Relaxed crystal structures

Sc2Nb (C2/m), relaxed in r2SCAN:
{"group": "C2/m", "cell": {"a": 11.665, "b": 3.088, "c": 8.626, "beta": 122.25}, "sites": [["Sc", "4i", 0.1153, 0, 0.3412], ["Sc", "4i", 0.3555, 0, 0.9766], ["Nb", "4i", 0.3832, 0, 0.3397]]}

Sc2S (R-3m), relaxed in r2SCAN:
{"group": "R-3m", "cell": {"a": 3.555, "c": 16.928}, "sites": [["Sc", "6c", 0, 0, 0.2457], ["S", "3a", 0, 0, 0]]}

Sc2Mo (C2/m), relaxed in r2SCAN:
{"group": "C2/m", "cell": {"a": 11.542, "b": 3.146, "c": 8.44, "beta": 125.11}, "sites": [["Sc", "4i", 0.1108, 0, 0.3423], ["Sc", "4i", 0.3468, 0, 0.9593], ["Mo", "4i", 0.3914, 0, 0.354]]}

Sc2Mo (I4/mmm), relaxed in r2SCAN:
{"group": "I4/mmm", "cell": {"a": 3.359, "c": 11.172}, "sites": [["Mo", "2a", 0, 0, 0], ["Sc", "4e", 0, 0, 0.3599]]}

SrSc2 (I4/mmm), relaxed in r2SCAN:
{"group": "I4/mmm", "cell": {"a": 3.545, "c": 15.692}, "sites": [["Sr", "2a", 0, 0, 0], ["Sc", "4e", 0, 0, 0.3127]]}
